Relaxed point defects in AlSb (P63mc)

Each is one defect in a periodic cell, named by the atoms that it adds and removes. Nearby atoms may have rearranged, and its site needn't be the most stable one. Unless it was free, the lattice is the bulk crystal's, which may come from another functional.

One interstitial H atom (Al28HSb28, charge +1), loosely relaxed in r2SCAN:
57
Lattice="-8.7206 -7.5523 0 -10.9008 3.7762 0 0 0 -14.3067" pbc="T T T"
Al -6.541 -3.755 -14.297
Al -10.903 -3.748 -14.298
Al -13.096 0.02 -14.296
Al -4.371 0.01 -14.298
Sb -9.112 -7.336 -11.735
Sb -6.546 -3.773 -11.627
Sb -15.247 -3.733 -11.639
Sb -10.956 -3.71 -11.628
Sb -13.123 0.01 -11.625
Sb -8.76 -0.029 -11.636
Sb -4.446 0.033 -11.628
H -9.877 3.221 -10.936
Al -13.09 -5.006 -10.705
Al -8.771 -4.874 -10.684
Al -6.58 -1.262 -10.704
Al -2.347 -1.283 -10.679
Al -15.285 -1.234 -10.683
Al -10.955 -1.208 -10.682
Al -8.42 2.352 -10.564
Sb -13.091 -5.022 -8.03
Sb -8.733 -5.016 -8.023
Sb -15.281 -1.245 -8.016
Sb -10.921 -1.243 -8.014
Sb -6.557 -1.25 -8.027
Sb -2.204 -1.25 -8.019
Sb -8.713 2.517 -7.944
Al -15.248 -3.763 -7.107
Al -10.922 -3.775 -7.129
Al -6.556 -3.771 -7.127
Al -13.104 -0.002 -7.124
Al -8.737 -0.03 -7.104
Al -4.385 0.007 -7.131
Al -0.03 0.008 -7.145
Sb -8.721 -7.55 -4.469
Sb -10.904 -3.771 -4.461
Sb -6.544 -3.771 -4.461
Sb -13.088 0.005 -4.459
Sb -4.365 0.003 -4.464
Sb -15.254 -3.771 -4.448
Sb -8.722 -0.005 -4.445
Al -10.908 -6.3 -3.579
Al -17.442 -2.522 -3.581
Al -13.081 -2.52 -3.56
Al -8.726 -2.532 -3.563
Al -4.369 -2.522 -3.569
Al -10.908 1.248 -3.577
Al -6.545 1.251 -3.569
Sb -10.917 -6.278 -0.882
Sb -17.426 -2.501 -0.89
Sb -13.084 -2.504 -0.876
Sb -8.722 -2.515 -0.879
Sb -4.367 -2.507 -0.885
Sb -10.906 1.247 -0.887
Sb -6.544 1.263 -0.886
Al -19.607 -3.768 -0.09
Al -15.257 -3.77 -0.008
Al -8.716 0.013 -0.005

One interstitial H atom (Al28HSb28, charge -1), loosely relaxed in r2SCAN:
57
Lattice="-8.7206 -7.5523 0 -10.9008 3.7762 0 0 0 -14.3067" pbc="T T T"
Al -6.537 -3.763 -14.302
Al -13.074 0.003 -14.29
Al -4.36 0.012 -14.291
Al -10.866 -3.771 -14.194
Al -8.711 0.018 -14.192
Sb -0.177 -0.079 -11.785
Sb -15.18 -3.751 -11.649
Sb -6.475 -3.724 -11.646
Sb -13.017 -0.044 -11.628
Sb -4.388 0.015 -11.619
Sb -10.655 -3.855 -11.535
Sb -8.729 0.251 -11.532
Al -12.962 -4.983 -10.758
Al -10.791 -1.275 -10.781
Al -15.212 -1.236 -10.771
Al -6.628 -1.182 -10.773
Al -2.249 -1.306 -10.739
Al -8.282 -5.36 -10.591
Al -17.523 -4.432 -10.573
H -17.786 -2.703 -10.069
Sb -13.105 -5.032 -8.06
Sb -15.282 -1.264 -8.073
Sb -10.925 -1.255 -8.074
Sb -6.56 -1.272 -8.075
Sb -8.747 -5.049 -7.977
Sb -2.193 -1.256 -8.046
Sb -8.753 2.514 -7.974
Al -10.939 -3.769 -7.159
Al -13.11 -0.018 -7.164
Al -8.741 -0.039 -7.164
Al -4.39 -0.012 -7.172
Al -15.283 -3.782 -7.142
Al -6.557 -3.794 -7.146
Al -0.025 -0.013 -7.081
Sb -15.249 -3.777 -4.464
Sb -10.898 -3.764 -4.484
Sb -6.537 -3.773 -4.466
Sb -13.088 -0.017 -4.486
Sb -8.717 -0.012 -4.49
Sb -4.371 -0.002 -4.492
Sb -0.02 -0.011 -4.419
Al -10.932 -6.286 -3.58
Al -17.439 -2.529 -3.568
Al -4.355 -2.525 -3.571
Al -10.905 1.215 -3.582
Al -6.551 1.241 -3.57
Al -13.071 -2.535 -3.544
Al -8.722 -2.525 -3.549
Sb -10.928 -6.265 -0.911
Sb -17.44 -2.52 -0.885
Sb -13.05 -2.533 -0.858
Sb -8.721 -2.499 -0.861
Sb -4.35 -2.516 -0.889
Sb -10.888 1.215 -0.913
Sb -6.552 1.248 -0.888
Al -0.034 -0.019 -0.106
Al -15.247 -3.776 0.001

One interstitial H atom (Al28HSb28, atomic moments summing to 0.5 μB), loosely relaxed in r2SCAN:
57
Lattice="-8.7206 -7.5523 0 -10.9008 3.7762 0 0 0 -14.3067" pbc="T T T"
Al -13.076 -0.01 -14.3
Al -4.363 0 -14.297
Al -10.861 -3.784 -14.205
Al -8.719 0.009 -14.197
Sb -0.18 -0.072 -11.79
Sb -15.165 -3.75 -11.659
Sb -6.482 -3.7 -11.661
Sb -13.021 -0.049 -11.641
Sb -4.381 0.013 -11.628
Sb -10.65 -3.856 -11.545
Sb -8.733 0.27 -11.541
Al -10.793 -1.289 -10.766
Al -15.232 -1.248 -10.753
Al -6.64 -1.179 -10.752
Al -12.967 -5.006 -10.734
Al -2.248 -1.322 -10.728
Al -8.25 -5.383 -10.565
Al -17.524 -4.436 -10.564
H -17.757 -2.69 -10.073
Sb -13.106 -5.028 -8.05
Sb -15.286 -1.262 -8.07
Sb -6.562 -1.267 -8.067
Sb -10.927 -1.25 -8.073
Sb -8.748 -5.042 -7.973
Sb -2.193 -1.251 -8.045
Sb -8.757 2.522 -7.972
Al -13.112 -0.005 -7.161
Al -8.745 -0.026 -7.157
Al -4.389 -0.004 -7.164
Al -15.285 -3.773 -7.132
Al -10.939 -3.757 -7.149
Al -6.556 -3.782 -7.136
Al -0.028 -0.001 -7.073
Sb -15.249 -3.776 -4.46
Sb -10.896 -3.764 -4.482
Sb -6.536 -3.773 -4.463
Sb -13.087 -0.018 -4.487
Sb -8.718 -0.009 -4.488
Sb -4.372 -0.003 -4.492
Sb -0.019 -0.009 -4.416
Al -10.934 -6.283 -3.586
Al -17.439 -2.525 -3.569
Al -8.72 -2.52 -3.557
Al -4.354 -2.523 -3.578
Al -10.909 1.221 -3.589
Al -6.551 1.245 -3.574
Al -13.07 -2.531 -3.548
Sb -10.929 -6.27 -0.919
Sb -17.439 -2.526 -0.888
Sb -13.048 -2.54 -0.864
Sb -8.718 -2.5 -0.872
Sb -4.347 -2.521 -0.899
Sb -10.889 1.212 -0.92
Sb -6.554 1.24 -0.894
Al -0.038 -0.027 -0.112
Al -15.249 -3.789 -0.006
Al -6.537 -3.773 -0.009
